Relaxed surfaces of BaMgScF7 (P21/c)

Miller indices refer to the conventional cell with roughly a = 5.6 Å, b = 10.1 Å, c = 9.8 Å, beta = 92.0°. A slab's termination, or an adsorbate's site, needn't be the most stable one. Unless it was free, the lattice is the bulk crystal's, which may come from another functional.

A (10-2) slab (12 Ba, 84 F, 12 Mg and 12 Sc atoms), relaxed in r2SCAN:
120
Lattice="9.9902 0 0 0 14.4713 0 0 0 26.8007" pbc="T T F"
F 7.486 1.416 8.149
F 0.058 6.246 8.095
F 7.5 8.652 8.149
F 4.937 13.482 8.095
F 5.707 6.328 8.164
F 9.279 13.564 8.164
F 4.967 2.084 8.779
F 2.042 4.027 8.791
F 0.028 9.319 8.779
F 2.953 11.262 8.791
Mg 5.896 0.461 8.877
Mg 9.089 7.697 8.877
Ba 6.656 4.091 9.038
Ba 8.329 11.326 9.038
F 0.604 1.677 9.146
F 4.391 8.913 9.146
Sc 9.008 0.64 9.331
Sc 5.978 7.876 9.331
Sc 1.081 5.424 9.649
Sc 3.915 12.66 9.649
F 2.7 6.661 9.785
F 7.715 6.722 9.834
F 2.295 13.896 9.785
F 7.27 13.957 9.834
F 9.419 4.343 10.13
F 5.567 11.578 10.13
F 4.522 4.337 10.328
F 0.473 11.573 10.328
Ba 2.923 2.147 10.468
F 0.193 7.16 10.498
Ba 2.072 9.383 10.468
F 4.802 14.396 10.498
F 8.064 2.027 10.631
F 6.922 9.263 10.631
F 5.364 6.914 10.986
F 9.621 14.15 10.986
Mg 3.771 5.831 11.25
Mg 1.224 13.067 11.25
F 2.016 4.803 11.419
F 2.98 12.039 11.419
F 7.126 4.501 11.619
F 7.859 11.736 11.619
Mg 8.875 3.436 11.815
Mg 6.11 10.672 11.815
F 5.347 2.221 11.981
F 9.639 9.456 11.981
F 0.466 2.322 12.052
F 4.529 9.558 12.052
F 3.067 7.206 12.487
F 1.928 14.442 12.487
Ba 8.236 7.162 12.577
Ba 6.749 14.398 12.577
F 4.338 4.869 12.939
F 9.53 4.905 12.859
F 0.657 12.105 12.939
F 5.455 12.141 12.859
Sc 5.96 3.715 13.099
Sc 9.025 10.951 13.099
F 7.741 2.619 13.291
F 7.244 9.855 13.291
F 2.746 2.4 13.51
F 2.249 9.636 13.51
Sc 0.965 1.305 13.702
Sc 4.03 8.54 13.702
F 4.535 0.114 13.942
F 9.333 0.15 13.862
F 0.46 7.35 13.942
F 5.652 7.386 13.862
Ba 1.754 5.093 14.223
Ba 3.241 12.329 14.223
F 6.923 5.049 14.313
F 8.062 12.285 14.313
F 5.461 2.698 14.749
F 9.524 9.933 14.749
F 0.352 2.799 14.82
F 4.643 10.034 14.82
Mg 3.88 1.584 14.985
Mg 1.115 8.819 14.985
F 2.131 0.519 15.182
F 2.864 7.755 15.182
F 7.011 0.216 15.381
F 7.975 7.452 15.381
Mg 6.22 6.424 15.55
Mg 8.766 13.66 15.55
F 4.626 5.341 15.815
F 0.369 12.576 15.815
F 3.068 2.992 16.17
F 1.927 10.228 16.17
Ba 7.919 2.873 16.332
F 9.797 5.095 16.303
Ba 7.067 10.108 16.332
F 5.188 12.331 16.303
F 9.517 0.683 16.473
F 5.468 7.918 16.473
F 4.424 0.677 16.67
F 0.571 7.912 16.67
F 2.275 5.534 16.967
F 7.29 5.595 17.015
F 2.72 12.769 16.967
F 7.695 12.83 17.015
Sc 8.91 6.831 17.151
Sc 6.076 14.066 17.151
Sc 4.012 4.379 17.47
Sc 0.983 11.615 17.47
F 5.599 3.342 17.655
F 9.386 10.578 17.655
Ba 1.661 0.929 17.762
Ba 3.334 8.164 17.762
Mg 0.901 4.558 17.923
Mg 4.094 11.794 17.923
F 7.038 0.993 18.01
F 9.963 2.936 18.021
F 7.948 8.229 18.01
F 5.023 10.171 18.021
F 4.283 5.927 18.637
F 0.712 13.163 18.637
F 2.491 3.604 18.651
F 9.932 6.009 18.706
F 2.504 10.839 18.651
F 5.053 13.245 18.706

A (100) slab (8 Ba, 56 F, 8 Mg and 8 Sc atoms), relaxed in r2SCAN:
80
Lattice="9.672 0 0 0 9.9902 0 0 0 26.7277" pbc="T T F"
F 2.524 7.262 7.958
F 7.36 7.723 7.958
F 1.783 0.174 8.235
F 6.619 4.821 8.235
F 6.336 0.771 8.506
F 1.5 4.224 8.506
Mg 7.842 6.086 8.927
Mg 3.006 8.9 8.927
F 0.009 6.721 9.185
F 4.845 8.264 9.185
Ba 0.282 1.878 9.318
Ba 5.118 3.117 9.318
Sc 1.888 5.967 9.326
Sc 6.724 9.018 9.326
F 3.751 5.375 9.82
F 8.587 9.61 9.82
F 3.785 0.517 9.901
F 8.621 4.478 9.901
F 7.186 7.186 10.44
F 2.35 7.8 10.44
F 7.438 2.226 10.726
F 2.602 2.769 10.726
F 1.366 0.382 11.176
F 6.202 4.613 11.176
F 1.376 5.433 11.234
F 6.212 9.552 11.234
Sc 3.157 1.006 11.721
Sc 7.993 3.989 11.721
F 4.971 1.948 11.93
F 0.135 3.047 11.93
Ba 4.793 6.764 11.942
Ba 9.629 8.222 11.942
Mg 6.772 1.109 12.259
Mg 1.936 3.886 12.259
F 8.532 5.617 12.709
F 3.696 9.368 12.709
F 8.454 0.408 12.802
F 3.618 4.587 12.802
F 2.475 2.154 13.244
F 7.311 2.841 13.244
F 2.361 7.149 13.484
F 7.197 7.836 13.484
F 6.054 5.403 13.925
F 1.218 9.582 13.925
F 5.976 0.622 14.018
F 1.14 4.373 14.018
Mg 7.736 6.104 14.468
Mg 2.9 8.881 14.468
Ba 0.043 1.769 14.786
Ba 4.879 3.227 14.786
F 9.537 6.943 14.797
F 4.701 8.042 14.797
Sc 1.679 6.001 15.006
Sc 6.515 8.984 15.006
F 3.46 0.438 15.493
F 8.296 4.557 15.493
F 3.47 5.377 15.551
F 8.306 9.609 15.551
F 7.07 7.221 16.001
F 2.234 7.764 16.001
F 7.322 2.191 16.288
F 2.486 2.804 16.288
F 1.051 5.512 16.826
F 5.887 9.473 16.826
F 1.085 0.38 16.908
F 5.921 4.615 16.908
Sc 2.948 0.972 17.402
Sc 7.784 4.023 17.402
Ba 4.554 6.873 17.41
Ba 9.39 8.112 17.41
F 4.827 1.726 17.543
F 9.663 3.269 17.543
Mg 6.666 1.091 17.801
Mg 1.83 3.905 17.801
F 8.172 5.766 18.222
F 3.336 9.22 18.222
F 3.053 5.169 18.493
F 7.889 9.816 18.493
F 2.312 2.267 18.769
F 7.148 2.728 18.769

A (12-1) slab (12 Ba, 84 F, 12 Mg and 12 Sc atoms), relaxed in r2SCAN:
120
Lattice="10.958 0 0 -5.287 14.0523 0 0 0 27.1752" pbc="T T F"
F 6.898 10.359 7.734
F -1.18 10.796 8.579
F 7 3.671 8.678
F 1.965 4.063 8.817
F -0.618 5.857 9.042
F 4.875 5.642 9.141
F -3.339 12.817 9.132
F 2.21 12.784 9.064
Sc -3.026 10.795 9.219
Mg 5.381 3.816 9.604
F 7.732 6.426 9.607
F 0.125 8.351 9.635
F 2.836 1.277 9.739
F 8.359 1.251 9.672
Ba 2.04 6.545 9.731
Mg -1.541 7.415 9.715
F 5.54 8.386 9.72
Sc 6.634 0.305 9.846
F -0.379 13.335 9.754
F 2.842 9.218 9.896
F 0.079 2.127 9.986
Ba 5.133 13.54 10.026
F -2.575 9.018 10.139
F 5.612 1.971 10.158
Ba 8.994 3.938 10.222
Sc 1.894 2.881 10.356
Ba 0.681 10.75 10.361
F 6.127 10.913 10.396
Mg 4.531 9.783 10.531
Sc 5.963 6.661 10.559
Mg -2.192 13.588 10.599
F 3.749 3.735 10.71
F 6.271 4.678 11.145
F -2.104 11.613 11.07
F 3.644 11.474 11.239
F 0.907 4.503 11.282
F 4.172 6.848 11.438
F -1.281 6.639 11.485
F 1.692 13.692 11.631
F -3.855 13.879 11.585
F 4.139 0.284 12.155
F 1.453 7.281 12.18
F 6.897 7.42 12.187
F 9.631 0.231 12.313
F 2.015 2.471 12.4
F 7.671 2.32 12.542
F -0.533 9.278 12.486
F 4.756 9.477 12.458
Mg 7.915 0.424 13.14
F -0.604 3.048 13.068
Sc -0.317 7.306 13.063
Ba -3.343 10.141 13.139
F 2.124 10.056 13.06
F 0.124 11.874 13.111
Ba 4.778 3.229 13.206
Mg 1.107 4.066 13.24
F 8.24 4.993 13.217
Sc 3.823 11.174 13.283
F 5.62 11.963 13.256
F 2.804 4.93 13.385
F 5.511 5.647 13.79
Mg 7.207 6.511 13.936
F -2.592 12.666 13.919
Sc -0.795 13.456 13.892
Ba 0.699 0.436 14.036
F 0.075 5.584 13.958
Ba 3.536 7.348 13.969
Mg 0.4 10.154 14.036
F 6.191 0.522 14.115
Sc 8.632 3.271 14.113
F -2.039 7.53 14.107
F 2.903 12.755 14.064
F 0.643 8.258 14.633
F 3.559 1.1 14.717
F 8.848 1.299 14.689
F 6.299 8.106 14.775
F -1.316 10.347 14.863
F 1.417 3.157 14.988
F 6.862 3.296 14.995
F 4.176 10.294 15.02
F 1.336 10.937 15.544
F 6.882 10.75 15.59
F 4.142 3.729 15.737
F -1.363 3.938 15.69
F 7.408 6.074 15.893
F -0.616 13.155 15.936
F 2.043 5.899 16.03
F 5.131 13.016 16.105
F 4.566 6.842 16.465
Mg 3.783 0.795 16.644
Sc 2.351 3.916 16.616
Mg 5.22 11.042 16.576
Sc 6.421 7.697 16.819
F -3.099 13.717 16.779
Ba 2.347 13.88 16.814
F -0.068 1.559 17.036
Ba -0.679 6.639 16.953
F 2.702 8.607 17.017
Ba -2.105 11.089 17.149
F -2.722 8.45 17.189
F 5.473 1.359 17.28
Sc 1.681 10.272 17.329
Ba 6.275 4.033 17.444
F 5.479 9.3 17.436
F 3.406 11.295 17.421
F 2.775 2.191 17.455
F 8.19 2.226 17.54
Mg -1.103 3.162 17.46
F -0.044 9.327 17.504
F 0.583 4.151 17.569
Mg 2.934 6.761 17.571
F 3.44 4.935 18.034
F 6.366 11.813 18.043
Sc -4.904 13.835 17.957
F 8.933 4.72 18.133
F 0.818 11.846 18.111
F 6.35 6.514 18.359
F 1.314 6.906 18.497
F 4.208 13.833 18.596
F 1.416 0.218 19.441

A (11-1) slab (12 Ba, 84 F, 12 Mg and 12 Sc atoms), relaxed in r2SCAN:
120
Lattice="10.958 0 0 -2.6435 11.1454 0 0 0 29.1797" pbc="T T F"
F 2.918 7.55 7.464
F 5.902 7.698 7.878
F 4.939 4.69 8.043
F 1.664 2.868 8.165
F 7.778 5.271 8.303
F 3.745 10.337 8.27
F 6.952 2.46 8.407
Mg 4.215 8.462 8.43
Ba 2.263 5.417 8.537
Sc 6.19 6.063 8.999
Mg 5.347 3.075 9.105
F 4.286 6.737 9.664
F 2.849 0.546 9.864
F -0.009 1.401 9.937
F 3.575 3.319 9.907
Ba 8.891 3.36 9.867
F -0.992 5.947 9.879
F 8.347 0.659 10.033
Sc 1.79 2.184 9.999
F 4.904 9.197 10.148
Sc 3.882 11.049 10.135
F -0.698 9.025 10.177
F 6.169 4.394 10.3
F 5.509 1.615 10.416
F 0.816 4.021 10.39
F 1.51 7.058 10.385
F 7.058 7.168 10.435
F 2.265 9.869 10.573
Ba 7.636 10.036 10.76
Sc -0.343 7.279 11.118
Mg 0.451 10.339 11.269
F 2.008 2.509 12.042
F -1.252 10.904 12.041
F 4.254 10.794 12.123
F 8.248 5.131 12.155
F 2.793 5.156 12.157
Ba 3.475 7.731 12.179
F 8.942 7.757 12.226
F 7.679 2.49 12.314
Mg 1.086 4.297 12.343
Mg 7.204 6.785 12.386
F 0.628 8.663 12.406
F 5.467 6.014 12.461
F 4.047 0.404 12.552
F -0.633 3.302 12.607
Ba 4.784 3.479 12.643
F 0.108 5.974 12.601
F 9.628 0.366 12.711
F 6.288 8.601 12.691
Mg 7.872 0.767 13.35
Sc 8.629 3.813 13.616
Ba 0.705 1.078 14.234
F 6.164 1.205 14.275
F 1.401 3.949 14.272
F 6.832 4.168 14.321
F 7.433 7.016 14.394
F 2.81 9.514 14.358
Sc 4.457 0.093 14.46
F 2.156 6.885 14.539
F 8.284 9.65 14.458
F 8.802 2.07 14.64
Sc 6.501 8.861 14.72
F 0.031 10.45 14.722
F 3.525 1.939 14.785
F 5.504 10.586 14.821
F 4.126 4.787 14.859
F 9.557 5.006 14.908
F 4.794 7.75 14.904
Ba -0.705 7.876 14.946
Sc 2.33 5.141 15.563
Mg 3.086 8.188 15.829
F 4.67 0.353 16.489
Ba 6.174 5.476 16.537
F 1.331 8.589 16.469
F -0.108 2.981 16.579
F 0.633 5.652 16.572
F 6.911 8.55 16.628
F 5.491 2.941 16.719
F 10.33 0.292 16.774
Mg 3.754 2.17 16.794
Mg -1.086 4.658 16.836
F 3.279 6.465 16.866
F 2.016 1.197 16.953
Ba 7.483 1.224 17.001
F 2.71 3.823 17.025
F 8.165 3.798 17.023
F 8.95 6.445 17.137
F -1.392 9.196 17.139
F 4.06 9.306 17.056
Mg 7.864 9.761 17.91
Sc 0.343 1.676 18.062
Ba 0.679 10.064 18.42
F 6.049 10.231 18.607
F 3.9 1.787 18.744
F 9.448 1.896 18.794
F -0.816 4.933 18.79
F 5.449 7.34 18.763
F 4.789 4.561 18.88
Sc 4.432 9.051 19.044
F 3.411 10.903 19.031
F -1.946 11.075 19.002
F 2.611 8.296 19.147
Sc 9.168 6.771 19.18
F 0.009 7.554 19.243
F 0.992 3.008 19.301
Ba 2.067 5.595 19.313
F 7.383 5.636 19.273
F 8.109 8.409 19.316
F 6.672 2.218 19.515
Mg 5.611 5.879 20.075
Sc 4.768 2.892 20.181
Ba 8.695 3.538 20.642
Mg 6.743 0.492 20.75
F 4.006 6.495 20.772
F 3.18 3.684 20.877
F 4.57 9.763 20.91
F 9.294 6.087 21.014
F 6.019 4.264 21.137
F 5.056 1.256 21.302
F 8.04 1.404 21.716
